Relaxed structures: P-3m1 CaZn2As2(10-11) on P21/c HfO2(10-1)

2 cells of CaZn2As2(10-11) on 2 of HfO2(10-1), with [1-210] along [111]; the film is strained by +4.6% and +2.4% in the plane and −1.6% along its normal. The learned potential PET-MAD placed the film on the substrate, for up to three pairs of terminations. DFT then relaxed up to 6 Å on each side of the interface, with the rest of the substrate held and the rest of the film rigid, and the same atoms of each slab alone.

The interface (28 As, 14 Ca, 40 Hf, 80 O and 28 Zn atoms), relaxed in r2SCAN+rVV10:
190
Lattice="5.1704 6.7011 0 -5.1704 6.7011 0 0 0 56" pbc="T T F"
O -0.41 5.865 7.564
O -0.41 12.566 7.564
Hf -0.172 0.942 8.501
O -1.224 2.889 8.472
Hf -0.172 7.643 8.501
O -1.224 9.59 8.472
O 1.231 2.549 8.685
O 1.231 9.25 8.685
Hf 0.091 4.399 8.88
Hf 0.091 11.1 8.88
O -4.202 6.367 9.523
O 0.968 6.367 9.523
O -1.673 7.423 9.731
O 3.497 7.423 9.731
Hf -2.427 9.388 10.171
Hf 2.743 9.388 10.171
O -1.319 4.677 10.375
O -1.319 11.378 10.375
O 1.332 4.205 10.712
O 1.332 10.906 10.712
Hf -2.792 6.146 10.924
Hf 2.378 6.146 10.924
O -3.457 8.094 11.452
O 1.713 8.094 11.452
O -0.878 2.514 11.645
O -0.878 9.215 11.645
Hf -0.217 4.398 12.289
Hf -0.217 11.099 12.289
O -1.241 6.389 12.441
O 3.93 6.389 12.441
O -3.916 5.922 12.71
O 1.255 5.922 12.71
Hf 0.209 1.22 12.817
Hf 0.209 7.921 12.817
O 0.848 3.136 13.481
O 0.848 9.838 13.481
O -1.737 4.235 13.644
O -1.737 10.936 13.644
Hf -2.371 6.173 14.278
Hf 2.799 6.173 14.278
O -1.334 8.147 14.418
O 3.837 8.147 14.418
O -3.837 7.668 14.681
O 1.334 7.668 14.681
Hf -2.799 9.642 14.821
Hf 2.371 9.642 14.821
O -3.433 4.879 15.455
O 1.737 4.879 15.455
O -0.848 5.977 15.618
O 4.323 5.977 15.618
Hf -0.214 1.214 16.253
Hf -0.214 7.915 16.253
O -1.252 3.188 16.393
O -1.252 9.889 16.393
O 1.252 2.709 16.655
O 1.252 9.41 16.655
Hf 0.214 4.683 16.795
Hf 0.214 11.384 16.795
O -4.323 6.621 17.43
O 0.848 6.621 17.43
O -1.737 7.72 17.593
O 3.433 7.72 17.593
Hf -2.371 9.657 18.227
Hf 2.799 9.657 18.227
O -1.334 4.93 18.367
O -1.334 11.631 18.367
O 1.334 4.452 18.63
O 1.334 11.153 18.63
Hf -2.799 6.426 18.77
Hf 2.371 6.426 18.77
O -3.433 8.363 19.404
O 1.737 8.363 19.404
O -0.848 2.761 19.567
O -0.848 9.462 19.567
Hf -0.214 4.698 20.201
Hf -0.214 11.399 20.201
O -1.252 6.672 20.342
O 3.919 6.673 20.342
O -3.919 6.194 20.604
O 1.252 6.194 20.604
Hf 0.214 1.467 20.744
Hf 0.214 8.168 20.744
O 0.848 3.404 21.379
O 0.848 10.105 21.379
O -1.737 4.503 21.541
O 3.433 4.503 21.541
Hf -2.371 6.423 22.206
Hf 2.781 6.438 22.187
O 3.842 8.417 22.312
O -1.321 8.408 22.355
O -3.824 7.95 22.567
O 1.327 7.928 22.58
Hf 2.369 3.228 22.73
Hf 2.364 9.911 22.697
O -3.49 5.107 23.298
O 1.691 5.142 23.35
O 4.233 6.273 23.589
O -0.916 6.258 23.66
Hf -0.192 1.511 24.119
Hf -0.217 8.17 24.199
O -1.217 3.476 24.273
O -1.27 10.116 24.36
O 1.295 2.995 24.612
O 1.297 9.63 24.558
Hf 0.171 11.64 24.723
Hf 0.245 4.969 24.826
O -4.206 6.871 25.12
O 0.977 6.917 25.345
O 3.681 8.032 25.64
O -1.533 8 25.742
Hf -2.416 3.287 26.042
Hf -2.44 9.915 26.219
O 1.389 11.44 26.338
O -1.291 5.117 26.408
O 3.903 5.154 26.388
O 1.386 4.783 26.603
Hf -2.894 6.669 26.555
Hf 2.501 6.732 26.651
O -3.603 8.524 27.08
O 2.039 8.689 27.357
Ca -0.202 5.468 28.405
Zn -0.63 11.647 28.528
Zn -3.535 8.393 29.044
As -1.148 9.246 28.993
As -3.572 5.882 29.179
As 2.497 6.301 29.437
Ca 1.825 9.364 29.436
As -0.316 3.011 29.665
Zn 2.125 3.953 30.288
Zn 4.653 7.331 30.312
Zn -0.796 8.936 31.574
Zn -3.269 5.566 31.654
As -1.05 6.513 32.238
As 1.483 9.832 32.297
Ca -0.603 3.455 32.513
Ca 1.966 6.732 32.464
As -0.093 0.302 32.701
As 2.49 3.692 32.706
Zn -2.977 7.947 33.372
Zn -0.391 11.297 33.372
Zn -0.719 6.174 34.73
Zn 1.866 9.524 34.73
As -1.027 3.733 35.412
As 1.558 7.084 35.412
Ca 2.057 4.025 35.617
Ca 4.642 7.375 35.617
As -2.616 7.664 35.822
As -0.031 11.015 35.822
Zn -2.918 5.221 36.503
Zn -0.333 8.571 36.503
Zn -0.661 3.448 37.861
Zn 1.924 6.798 37.861
As 1.617 4.358 38.544
As 4.202 7.708 38.544
Ca -3.055 8 38.748
Ca -0.47 11.351 38.748
As -2.558 4.938 38.954
As 0.028 8.289 38.954
Zn -0.274 5.845 39.635
Zn 2.311 9.196 39.635
Zn 1.983 4.072 40.993
Zn 4.568 7.423 40.993
As -3.495 8.333 41.675
As -0.91 11.683 41.675
Ca -2.997 5.274 41.88
Ca -0.411 8.625 41.88
As 0.086 5.563 42.085
As 2.672 8.913 42.085
Zn -0.216 3.119 42.766
Zn 2.37 6.47 42.766
Zn -3.129 8.048 44.125
Zn -0.544 11.398 44.125
As -3.419 5.599 44.764
As -0.833 8.949 44.764
Ca -0.338 5.889 45.014
Ca 2.247 9.24 45.014
As 0.167 2.816 45.216
As 2.753 6.166 45.216
Zn -0.114 0.355 45.916
Zn 2.471 3.705 45.916
Zn -2.856 5.168 47.127
Zn -0.271 8.519 47.127
As -0.701 6.175 48.033
As 1.885 9.526 48.033
Ca -0.215 3.117 48.11
Ca 2.371 6.467 48.11
As -4.924 6.779 48.385
Zn -2.615 7.666 48.445
As -2.339 10.13 48.385
Zn -0.03 11.016 48.445

The strained slab of P-3m1 CaZn2As2(10-11) alone (28 As, 14 Ca and 28 Zn atoms), relaxed in r2SCAN+rVV10:
70
Lattice="5.1704 6.7011 0 -5.1704 6.7011 0 0 0 33.6" pbc="T T F"
As -3.733 5.844 7.148
Zn -3.456 8.303 7.117
As -1.15 9.195 7.149
Zn -0.87 11.656 7.117
Ca -0.701 6.168 7.448
Ca 1.882 9.52 7.448
As -0.212 3.102 7.497
As 2.373 6.452 7.497
Zn 1.927 4.123 8.395
Zn 4.506 7.477 8.397
Zn -3.382 5.571 9.62
Zn -0.795 8.921 9.621
As -1.088 6.469 10.333
As 1.498 9.82 10.334
Ca -0.586 3.397 10.533
Ca 1.999 6.747 10.533
As -0.084 0.33 10.768
As 2.501 3.681 10.768
Zn -2.964 7.938 11.424
Zn -0.378 11.289 11.424
Zn -0.707 6.165 12.782
Zn 1.879 9.516 12.782
As -1.014 3.724 13.464
As 1.571 7.075 13.464
Ca 2.07 4.016 13.669
Ca 4.655 7.367 13.669
As -2.603 7.655 13.874
As -0.018 11.006 13.874
Zn -2.905 5.212 14.555
Zn -0.32 8.562 14.555
Zn -0.648 3.439 15.914
Zn 1.937 6.79 15.914
As 1.63 4.349 16.596
As 4.215 7.699 16.596
Ca -3.042 7.991 16.8
Ca -0.457 11.342 16.8
As -2.545 4.929 17.006
As 0.041 8.28 17.006
Zn -0.261 5.837 17.687
Zn 2.324 9.187 17.687
Zn 1.996 4.064 19.045
Zn 4.581 7.414 19.045
As -3.482 8.324 19.727
As -0.897 11.675 19.727
Ca -2.984 5.265 19.932
Ca -0.399 8.616 19.932
As 0.099 5.554 20.138
As 2.684 8.905 20.138
Zn -0.203 3.111 20.819
Zn 2.383 6.461 20.819
Zn -3.116 8.039 22.177
Zn -0.531 11.389 22.177
As -3.406 5.59 22.816
As -0.82 8.941 22.816
Ca -0.325 5.88 23.066
Ca 2.26 9.231 23.066
As 0.18 2.807 23.268
As 2.765 6.157 23.268
Zn -0.101 0.346 23.968
Zn 2.484 3.696 23.968
Zn -2.844 5.16 25.179
Zn -0.258 8.51 25.179
As -0.688 6.167 26.085
As 1.898 9.517 26.085
Ca -0.202 3.108 26.162
Ca 2.383 6.459 26.162
As -4.911 6.771 26.437
As -2.326 10.121 26.437
Zn -2.603 7.657 26.497
Zn -0.017 11.008 26.497
